Relaxed structures: P63/mmc BaAgSb(10-12) on P42/mnm SnO2(100)

1 cell of BaAgSb(10-12) on 4 of SnO2(100), with [1-210] along [010]; the film is strained by +2.9% and −1.9% in the plane and −0.1% along its normal. The learned potential PET-MAD placed the film on the substrate, for up to three pairs of terminations. DFT then relaxed up to 6 Å on each side of the interface, with the rest of the substrate held and the rest of the film rigid, and the same atoms of each slab alone.

The interface (16 Ag, 16 Ba, 64 O, 16 Sb and 32 Sn atoms), relaxed in r2SCAN+rVV10:
144
Lattice="0 4.7519 0 -12.8193 0 0 0 0 57.6" pbc="T T F"
O -9.615 1.725 7.257
O -6.411 1.725 7.257
O -3.206 1.725 7.257
O -0.001 1.725 7.257
Sn -11.218 2.321 8.291
Sn -8.013 2.321 8.291
Sn -4.808 2.321 8.291
Sn -1.603 2.321 8.291
O -9.614 3.425 9.15
O -6.41 3.425 9.15
O -3.205 3.425 9.15
O 0 3.425 9.15
O -11.218 0.973 9.808
O -8.013 0.973 9.808
O -4.809 0.973 9.808
O -1.604 0.973 9.808
Sn -9.616 0.005 10.693
Sn -6.411 0.005 10.693
Sn -3.206 0.005 10.693
Sn -0.001 0.005 10.693
O -11.218 3.822 11.6
O -8.013 3.822 11.6
O -4.809 3.822 11.6
O -1.604 3.822 11.6
O -9.614 1.451 12.152
O -6.41 1.451 12.152
O -3.205 1.451 12.152
O 0 1.451 12.152
Sn -11.217 2.376 13.065
Sn -8.012 2.376 13.065
Sn -4.807 2.376 13.065
Sn -1.602 2.376 13.065
O -9.614 3.3 13.988
O -6.41 3.3 13.988
O -3.205 3.3 13.988
O 0 3.3 13.988
O -11.217 0.923 14.517
O -8.012 0.923 14.517
O -4.807 0.923 14.517
O -1.602 0.923 14.517
Sn -9.614 0 15.44
Sn -6.41 0 15.44
Sn -3.205 0 15.44
Sn 0 0 15.44
O -11.217 3.828 16.364
O -8.012 3.828 16.364
O -4.807 3.828 16.364
O -1.602 3.828 16.364
O -9.614 1.452 16.893
O -6.41 1.452 16.893
O -3.205 1.452 16.893
O 0 1.452 16.893
Sn -11.217 2.376 17.816
Sn -8.012 2.376 17.816
Sn -4.807 2.376 17.816
Sn -1.602 2.376 17.816
O -9.614 3.3 18.74
O -6.41 3.3 18.74
O -3.205 3.3 18.74
O 0 3.3 18.74
O -11.217 0.923 19.269
O -8.012 0.923 19.269
O -4.807 0.923 19.269
O -1.602 0.923 19.269
Sn -9.614 0 20.192
Sn -6.41 0 20.192
Sn -3.205 0 20.192
Sn 0 0 20.192
O -11.206 3.824 21.095
O -8.015 3.821 21.112
O -4.803 3.824 21.134
O -1.615 3.828 21.126
O -9.609 1.423 21.664
O -6.395 1.398 21.716
O -0.019 1.416 21.69
O -3.206 1.456 21.688
Sn -11.213 2.373 22.513
Sn -8.018 2.358 22.534
Sn -4.77 2.385 22.614
Sn -1.64 2.418 22.614
O -6.432 3.309 23.425
O -12.785 3.354 23.374
O -9.607 3.345 23.465
O -3.232 3.387 23.621
O -11.172 1.073 24.093
O -1.606 1.059 24.125
O -8.038 1.071 24.17
O -4.825 1.057 24.203
Sn -12.811 0.012 24.767
Sn -6.417 4.693 24.819
Sn -9.627 4.69 24.974
Sn -3.186 0.018 25.276
O -1.377 3.889 25.902
O -7.956 4.014 26.016
O -11.286 4.077 25.964
O -5.063 4.001 26.124
Ba -6.364 2.137 27.694
Sb -2.74 1.47 27.782
Ag -9.309 3.91 27.995
Ba -12.817 3.748 28.125
Ag -3.718 3.887 28.763
Sb -9.975 1.53 28.912
Ag -12.013 1.476 30.807
Sb -5.637 3.897 30.759
Ba -2.909 1.494 31.28
Ba -9.26 3.895 31.375
Ag -6.593 1.517 31.739
Sb -0.139 3.86 31.835
Sb -8.418 1.503 33.894
Ag -2.009 3.877 33.886
Ba -12.116 1.5 34.411
Ba -5.707 3.876 34.409
Sb -2.993 1.503 34.93
Ag -9.408 3.879 34.934
Ag -4.916 1.502 36.984
Sb -11.325 3.879 36.993
Ba -8.615 1.5 37.508
Ba -2.204 3.876 37.509
Ag -12.316 1.503 38.033
Sb -5.901 3.879 38.028
Sb -1.413 1.503 40.091
Ag -7.824 3.877 40.083
Ba -5.112 1.5 40.608
Ba -11.522 3.876 40.606
Sb -8.808 1.503 41.127
Ag -2.404 3.879 41.132
Ag -10.731 1.502 43.181
Sb -4.321 3.879 43.19
Ba -1.61 1.5 43.705
Ba -8.019 3.876 43.706
Ag -5.311 1.503 44.23
Sb -11.716 3.879 44.225
Sb -7.243 1.504 46.296
Ag -0.766 3.876 46.269
Ba -10.87 1.502 46.749
Ba -4.487 3.876 46.811
Sb -1.679 1.502 47.362
Ag -8.174 3.879 47.388
Ag -3.713 1.503 49.347
Sb -10.102 3.881 49.477
Ba -1.126 3.878 49.836
Ba -7.224 1.5 49.989
Ag -11.049 1.508 50.097
Sb -4.692 3.881 50.317

The strained slab of P63/mmc BaAgSb(10-12) alone (16 Ag, 16 Ba and 16 Sb atoms), relaxed in r2SCAN+rVV10:
48
Lattice="0 4.7519 0 -12.8193 0 0 0 0 35.84" pbc="T T F"
Sb -2.674 1.501 6.66
Ag -9.251 3.878 6.79
Ba -0.182 3.878 6.966
Ba -6.223 1.502 7.18
Sb -10.055 1.502 7.508
Ag -3.655 3.877 7.623
Ag -12.008 1.502 9.576
Sb -5.667 3.877 9.636
Ba -2.869 1.501 10.157
Ba -9.307 3.878 10.218
Ag -6.603 1.501 10.697
Sb -0.105 3.877 10.67
Ag -2.051 3.877 12.746
Sb -8.46 1.502 12.754
Ba -12.158 1.5 13.271
Ba -5.75 3.875 13.27
Sb -3.035 1.503 13.79
Ag -9.451 3.878 13.795
Ag -4.958 1.501 15.844
Sb -11.367 3.878 15.853
Ba -8.657 1.499 16.368
Ba -2.246 3.876 16.37
Ag -12.358 1.502 16.893
Sb -5.943 3.879 16.888
Ag -7.866 3.877 18.943
Sb -1.456 1.502 18.951
Ba -5.154 1.5 19.468
Ba -11.565 3.875 19.466
Sb -8.851 1.503 19.987
Ag -2.446 3.878 19.992
Ag -10.774 1.501 22.041
Sb -4.363 3.878 22.05
Ba -1.653 1.499 22.565
Ba -8.061 3.876 22.567
Ag -5.354 1.502 23.09
Sb -11.758 3.879 23.085
Ag -0.808 3.875 25.129
Sb -7.285 1.503 25.156
Ba -10.913 1.502 25.609
Ba -4.529 3.876 25.671
Sb -1.721 1.501 26.222
Ag -8.216 3.878 26.248
Ag -3.755 1.502 28.207
Sb -10.145 3.88 28.337
Ba -1.169 3.877 28.697
Ba -7.266 1.5 28.849
Ag -11.091 1.507 28.957
Sb -4.734 3.881 29.177
